Relaxed structures: Cmcm InPO4(001) on P63/mmc WSe2(0001)

4 cells of InPO4(001) on 9 of WSe2(0001), with [310] along [5-4-10]; the film is strained by +4.4% and −4.0% in the plane and −0.1% along its normal. The learned potential PET-MAD placed the film on the substrate, for up to three pairs of terminations. DFT then relaxed up to 6 Å on each side of the interface, with the rest of the substrate held and the rest of the film rigid, and the same atoms of each slab alone.

The interface (24 In, 96 O, 24 P, 72 Se and 36 W atoms), relaxed in r2SCAN+rVV10:
252
Lattice="-1.6497 8.5719 0 -9.8979 0 0 0 0 60.48" pbc="T T F"
Se -8.242 0.946 7.445
Se -4.942 0.946 7.445
Se -1.643 0.946 7.445
Se -9.892 3.803 7.445
Se -6.592 3.803 7.445
Se -3.293 3.803 7.445
Se -8.242 6.66 7.445
Se -4.942 6.66 7.445
Se -1.643 6.66 7.445
W -9.894 1.898 9.109
W -6.595 1.898 9.109
W -3.296 1.898 9.109
W -8.245 4.755 9.109
W -4.945 4.755 9.109
W -1.646 4.755 9.109
W -9.894 7.613 9.109
W -6.595 7.613 9.109
W -3.296 7.613 9.109
Se -8.245 0.945 10.769
Se -4.945 0.945 10.769
Se -1.646 0.945 10.769
Se -9.894 3.802 10.769
Se -6.595 3.802 10.769
Se -3.296 3.802 10.769
Se -8.245 6.66 10.769
Se -4.945 6.66 10.769
Se -1.646 6.66 10.769
Se -9.898 1.905 14.085
Se -6.599 1.905 14.085
Se -3.299 1.905 14.085
Se -8.248 4.762 14.085
Se -4.949 4.762 14.085
Se -1.65 4.762 14.085
Se -9.898 7.619 14.085
Se -6.599 7.619 14.085
Se -3.299 7.619 14.085
W -8.248 0.952 15.752
W -4.949 0.952 15.752
W -1.65 0.952 15.752
W -9.898 3.81 15.752
W -6.599 3.81 15.752
W -3.299 3.81 15.752
W -8.248 6.667 15.752
W -4.949 6.667 15.752
W -1.65 6.667 15.752
Se -9.898 1.905 17.418
Se -6.599 1.905 17.418
Se -3.299 1.905 17.418
Se -8.248 4.762 17.418
Se -4.949 4.762 17.418
Se -1.65 4.762 17.418
Se -9.898 7.619 17.418
Se -6.599 7.619 17.418
Se -3.299 7.619 17.418
Se -8.248 0.952 20.627
Se -4.949 0.952 20.627
Se -1.65 0.952 20.627
Se -9.898 3.81 20.627
Se -6.599 3.81 20.627
Se -3.299 3.81 20.627
Se -8.248 6.667 20.627
Se -4.949 6.667 20.627
Se -1.65 6.667 20.627
W -9.898 1.905 22.293
W -6.599 1.905 22.293
W -3.299 1.905 22.293
W -8.248 4.762 22.293
W -4.949 4.762 22.293
W -1.65 4.762 22.293
W -9.898 7.619 22.293
W -6.599 7.619 22.293
W -3.299 7.619 22.293
Se -8.248 0.952 23.959
Se -4.949 0.952 23.959
Se -1.65 0.952 23.959
Se -9.898 3.81 23.959
Se -6.599 3.81 23.959
Se -3.299 3.81 23.959
Se -8.248 6.667 23.959
Se -4.949 6.667 23.959
Se -1.65 6.667 23.959
Se -6.596 1.906 27.224
Se -8.259 4.77 27.223
Se -4.937 4.758 27.223
Se -9.906 7.612 27.236
Se -6.605 7.626 27.223
Se -3.289 7.62 27.23
Se -9.907 1.906 27.266
Se -3.296 1.905 27.275
Se -1.657 4.763 27.252
W -8.227 0.94 28.892
W -4.97 0.941 28.906
W -1.654 0.911 28.927
W -9.894 3.841 28.916
W -6.604 3.826 28.88
W -3.305 3.831 28.929
W -8.247 6.667 28.897
W -4.95 6.667 28.879
W -1.655 6.664 28.919
Se -9.874 1.906 30.522
Se -6.608 1.936 30.555
Se -3.315 1.893 30.568
Se -8.231 4.783 30.572
Se -4.974 4.79 30.562
Se -1.647 4.772 30.606
Se -9.889 7.617 30.58
Se -6.593 7.6 30.561
Se -3.318 7.581 30.583
O -5.877 0.413 33.148
O -0.993 0.421 33.175
In -9.286 1.725 33.233
In -4.269 1.715 33.23
O -9.25 3.837 33.192
O -4.229 3.821 33.222
O -8.418 6.931 34.323
O -8.01 0.604 34.442
O -3.475 6.918 34.378
P -8.246 8.428 34.425
O -3.083 0.571 34.515
O -6.25 4.824 34.466
O -1.318 4.828 34.505
P -3.313 8.416 34.468
P -9.919 4.07 34.611
P -4.956 4.061 34.615
O -10.183 2.545 34.976
O -5.234 2.537 34.953
O -5.868 0.124 35.732
O -4.059 4.537 35.727
O -8.995 4.554 35.695
O -0.897 0.125 35.75
In -7.44 5.827 35.987
In -2.501 5.812 36.026
In -9.204 1.32 36.404
In -4.272 1.317 36.402
O -10.681 6.77 36.626
O -5.732 6.772 36.623
O -7.448 2.381 36.661
O -2.506 2.376 36.665
P -6.796 2.9 37.932
P -1.847 2.894 37.931
O -1.883 4.449 37.88
O -6.833 4.453 37.876
O -8.565 6.631 37.925
O -3.623 6.628 37.925
O -8.416 0.144 37.978
O -3.475 0.143 37.976
O -10.259 2.358 37.975
O -5.312 2.358 37.977
P -10.033 7.138 37.951
P -5.09 7.139 37.95
O -7.438 2.457 39.233
O -2.489 2.457 39.233
O -10.738 6.743 39.233
O -5.789 6.743 39.233
In -9.145 1.354 39.633
In -4.196 1.354 39.633
In -7.496 5.639 39.633
In -2.547 5.639 39.633
O -5.902 0.246 40.036
O -0.953 0.246 40.036
O -9.201 4.532 40.036
O -4.252 4.532 40.036
O -8.061 0.342 41.327
O -3.112 0.342 41.327
O -9.838 2.556 41.328
O -4.888 2.556 41.328
P -9.879 4.121 41.328
P -4.93 4.121 41.328
O -6.412 4.628 41.327
O -1.463 4.628 41.327
O -8.188 6.842 41.328
O -3.239 6.842 41.328
P -8.229 8.407 41.328
P -3.28 8.407 41.328
O -5.901 0.248 42.618
O -0.952 0.248 42.618
O -9.2 4.534 42.618
O -4.251 4.534 42.618
In -9.143 1.353 43.023
In -4.194 1.353 43.023
In -7.494 5.639 43.023
In -2.545 5.639 43.023
O -7.438 2.457 43.43
O -2.489 2.457 43.43
O -10.737 6.743 43.43
O -5.788 6.743 43.43
O -8.453 0.152 44.718
O -3.504 0.152 44.718
O -10.228 2.364 44.717
O -5.279 2.364 44.717
P -6.761 2.872 44.721
P -1.812 2.872 44.721
O -6.803 4.438 44.718
O -1.854 4.438 44.718
O -8.578 6.65 44.717
O -3.629 6.65 44.717
P -10.06 7.158 44.721
P -5.111 7.158 44.721
O -7.438 2.457 46.012
O -2.489 2.457 46.012
O -10.738 6.743 46.012
O -5.789 6.743 46.012
In -9.145 1.354 46.411
In -4.196 1.354 46.411
In -7.496 5.639 46.411
In -2.547 5.639 46.411
O -5.902 0.246 46.815
O -0.953 0.246 46.815
O -9.201 4.532 46.815
O -4.252 4.532 46.815
O -8.072 0.35 48.136
O -3.123 0.35 48.136
P -9.845 4.081 48.112
P -4.896 4.081 48.112
O -6.384 4.613 48.061
O -1.435 4.613 48.061
O -8.195 6.851 48.082
O -3.247 6.851 48.082
P -8.249 8.429 48.104
P -3.3 8.429 48.104
O -9.806 2.531 48.173
O -4.857 2.531 48.173
O -5.96 0.244 49.426
O -1.012 0.244 49.426
O -9.198 4.615 49.377
O -4.249 4.615 49.377
In -7.422 5.633 49.64
In -2.473 5.633 49.64
In -9.193 1.139 50.096
In -4.244 1.139 50.096
O -7.691 2.456 50.437
O -2.743 2.456 50.437
O -10.864 6.864 50.42
O -5.915 6.864 50.42
O -6.405 4.415 51.062
O -1.456 4.415 51.062
P -6.726 2.919 51.497
P -1.777 2.919 51.497
O -5.461 2.117 51.61
O -0.513 2.117 51.61
O -8.655 6.357 51.59
O -3.706 6.357 51.59
O -8.187 0.053 51.731
O -3.237 0.053 51.731
P -10.044 7.134 51.679
P -5.095 7.134 51.679
In -7.314 5.288 52.749
In -2.365 5.288 52.749
O -7.372 3.235 52.927
O -2.424 3.235 52.927
O -10.707 6.585 52.998
O -5.758 6.585 52.998

The strained slab of Cmcm InPO4(001) alone (24 In, 96 O and 24 P atoms), relaxed in r2SCAN+rVV10:
144
Lattice="-1.6497 8.5719 0 -9.8979 0 0 0 0 33.6" pbc="T T F"
O -5.942 0.396 6.843
O -0.993 0.396 6.844
O -9.278 3.755 6.901
O -4.329 3.755 6.901
In -9.339 1.696 7.052
In -4.39 1.696 7.052
O -8.455 6.927 8.108
O -3.506 6.926 8.108
O -8.01 0.617 8.23
O -3.061 0.617 8.23
O -6.229 4.872 8.232
O -1.28 4.872 8.232
P -8.261 8.421 8.16
P -3.312 8.421 8.16
P -9.913 4.067 8.335
P -4.964 4.068 8.335
O -10.227 2.566 8.759
O -5.278 2.567 8.759
O -5.809 0.13 9.426
O -0.86 0.13 9.426
O -8.943 4.521 9.395
O -3.994 4.521 9.395
In -7.448 5.844 9.742
In -2.499 5.843 9.742
In -9.22 1.344 10.182
In -4.271 1.344 10.182
O -7.444 2.363 10.445
O -2.495 2.363 10.445
O -10.678 6.746 10.399
O -5.729 6.746 10.399
O -6.837 4.452 11.65
O -1.888 4.452 11.65
O -8.441 0.135 11.744
O -3.492 0.135 11.744
P -6.799 2.9 11.71
P -1.85 2.9 11.71
O -8.566 6.636 11.693
O -3.617 6.636 11.693
P -10.04 7.129 11.722
P -5.091 7.129 11.723
O -10.255 2.376 11.761
O -5.306 2.376 11.761
O -7.44 2.451 13.009
O -2.491 2.451 13.009
O -10.74 6.737 13.009
O -5.791 6.737 13.009
In -9.147 1.347 13.409
In -4.198 1.347 13.409
In -7.498 5.633 13.409
In -2.549 5.633 13.409
O -5.904 0.24 13.812
O -0.955 0.24 13.812
O -9.203 4.526 13.812
O -4.254 4.526 13.812
O -8.063 0.336 15.104
O -3.115 0.336 15.104
O -9.84 2.55 15.104
O -4.891 2.55 15.104
P -9.881 4.115 15.104
P -4.932 4.115 15.104
O -6.414 4.622 15.104
O -1.465 4.622 15.104
O -8.19 6.836 15.104
O -3.241 6.836 15.104
P -8.232 8.401 15.104
P -3.283 8.401 15.104
O -5.903 0.242 16.394
O -0.954 0.242 16.394
O -9.202 4.528 16.394
O -4.253 4.528 16.394
In -9.146 1.347 16.799
In -4.197 1.347 16.799
In -7.496 5.633 16.799
In -2.547 5.633 16.799
O -7.44 2.451 17.206
O -2.491 2.451 17.206
O -10.74 6.737 17.206
O -5.791 6.737 17.206
O -8.455 0.145 18.494
O -3.506 0.145 18.494
O -10.23 2.358 18.493
O -5.281 2.358 18.493
P -6.763 2.865 18.497
P -1.814 2.865 18.497
O -6.805 4.431 18.494
O -1.856 4.431 18.494
O -8.581 6.644 18.493
O -3.631 6.644 18.493
P -10.062 7.152 18.497
P -5.113 7.152 18.497
O -7.44 2.451 19.788
O -2.491 2.451 19.788
O -10.74 6.737 19.788
O -5.791 6.737 19.788
In -9.147 1.347 20.188
In -4.198 1.347 20.188
In -7.498 5.633 20.188
In -2.549 5.633 20.188
O -5.904 0.24 20.591
O -0.955 0.24 20.591
O -9.203 4.526 20.591
O -4.254 4.526 20.591
O -6.386 4.607 21.837
O -1.437 4.607 21.837
O -8.074 0.344 21.912
O -3.125 0.344 21.912
O -9.808 2.525 21.949
O -4.859 2.525 21.949
P -9.847 4.075 21.888
P -4.898 4.075 21.888
O -8.198 6.845 21.858
O -3.249 6.845 21.858
P -8.251 8.423 21.88
P -3.302 8.423 21.88
O -5.963 0.238 23.202
O -1.014 0.238 23.202
O -9.2 4.609 23.154
O -4.251 4.609 23.154
In -7.424 5.627 23.416
In -2.475 5.627 23.416
In -9.195 1.133 23.872
In -4.246 1.133 23.872
O -7.694 2.45 24.213
O -2.745 2.45 24.213
O -10.866 6.857 24.196
O -5.917 6.857 24.196
O -6.407 4.409 24.838
O -1.458 4.409 24.838
P -6.728 2.913 25.273
P -1.779 2.913 25.273
O -5.464 2.111 25.386
O -0.515 2.111 25.386
O -8.657 6.35 25.366
O -3.708 6.35 25.366
O -8.189 0.047 25.507
O -3.24 0.047 25.507
P -10.046 7.128 25.455
P -5.097 7.128 25.455
In -7.316 5.282 26.525
In -2.367 5.282 26.525
O -7.375 3.229 26.703
O -2.426 3.229 26.703
O -10.709 6.579 26.774
O -5.76 6.579 26.774
